Relaxed crystal structures

Sm3AlS6 (Cmc21), relaxed in r2SCAN:
{"group": "Cmc2_1", "cell": {"a": 10.879, "b": 13.489, "c": 6.553}, "sites": [["Sm", "4a", 0, 0.1002, 0], ["Sm", "8b", 0.1844, 0.3996, 0.0855], ["Al", "4a", 0, 0.3008, 0.6261], ["S", "4a", 0, 0.283, 0.2845], ["S", "4a", 0, 0.4573, 0.7604], ["S", "8b", 0.1621, 0.0276, 0.2927], ["S", "8b", 0.1621, 0.2358, 0.7926]]}

Ac3AlSe6 (Cmc21), relaxed in r2SCAN:
{"group": "Cmc2_1", "cell": {"a": 12.012, "b": 14.93, "c": 7.194}, "sites": [["Ac", "4a", 0, 0.1048, 0], ["Ac", "8b", 0.1849, 0.398, 0.071], ["Al", "4a", 0, 0.304, 0.6203], ["Se", "4a", 0, 0.2848, 0.2888], ["Se", "4a", 0, 0.4556, 0.7448], ["Se", "8b", 0.1604, 0.0222, 0.2868], ["Se", "8b", 0.1585, 0.2403, 0.7732]]}

Sm3InS6 (Pnnm), relaxed in r2SCAN:
{"group": "Pnnm", "cell": {"a": 13.675, "b": 16.759, "c": 3.921}, "sites": [["In", "2a", 0, 0, 0], ["In", "2d", 0, 0.5, 0.5], ["Sm", "4g", 0.0219, 0.222, 0], ["Sm", "4g", 0.2333, 0.3846, 0], ["Sm", "4g", 0.7927, 0.3624, 0], ["S", "4g", 0.5879, 0.4041, 0], ["S", "4g", 0.8769, 0.1035, 0], ["S", "4g", 0.0138, 0.3963, 0], ["S", "4g", 0.31, 0.0146, 0], ["S", "4g", 0.6633, 0.2249, 0], ["S", "4g", 0.3723, 0.2362, 0]]}

La3InS6 (P21212), relaxed in r2SCAN:
{"group": "P2_12_12", "cell": {"a": 14.011, "b": 17.001, "c": 4.091}, "sites": [["La", "4c", 0.2514, 0.1101, 0.2572], ["La", "4c", 0.3086, 0.858, 0.2536], ["La", "4c", 0.4645, 0.2796, 0.2524], ["In", "2a", 0, 0, 0.4239], ["In", "2b", 0, 0.5, 0.2463], ["S", "4c", 0.114, 0.2568, 0.2477], ["S", "4c", 0.1057, 0.8931, 0.2492], ["S", "4c", 0.1768, 0.7178, 0.2448], ["S", "4c", 0.1861, 0.4832, 0.2459], ["S", "4c", 0.397, 0.588, 0.2377], ["S", "4c", 0.4806, 0.1016, 0.2538]]}

Ac3BSe6 (Cmc21), relaxed in r2SCAN:
{"group": "Cmc2_1", "cell": {"a": 11.9, "b": 14.677, "c": 7.03}, "sites": [["Ac", "4a", 0, 0.1085, 0], ["Ac", "8b", 0.1838, 0.3962, 0.0691], ["B", "4a", 0, 0.3075, 0.6239], ["Se", "4a", 0, 0.2935, 0.3241], ["Se", "4a", 0, 0.4437, 0.7269], ["Se", "8b", 0.1595, 0.0206, 0.2878], ["Se", "8b", 0.1435, 0.2481, 0.7443]]}

Ac3AlTe6 (Cmc21), relaxed in r2SCAN:
{"group": "Cmc2_1", "cell": {"a": 12.919, "b": 15.918, "c": 7.707}, "sites": [["Ac", "4a", 0, 0.1019, 0], ["Ac", "8b", 0.1817, 0.4005, 0.0933], ["Al", "4a", 0, 0.3009, 0.6387], ["Te", "4a", 0, 0.2817, 0.2993], ["Te", "4a", 0, 0.4567, 0.7686], ["Te", "8b", 0.1616, 0.0302, 0.2969], ["Te", "8b", 0.163, 0.2389, 0.7968]]}
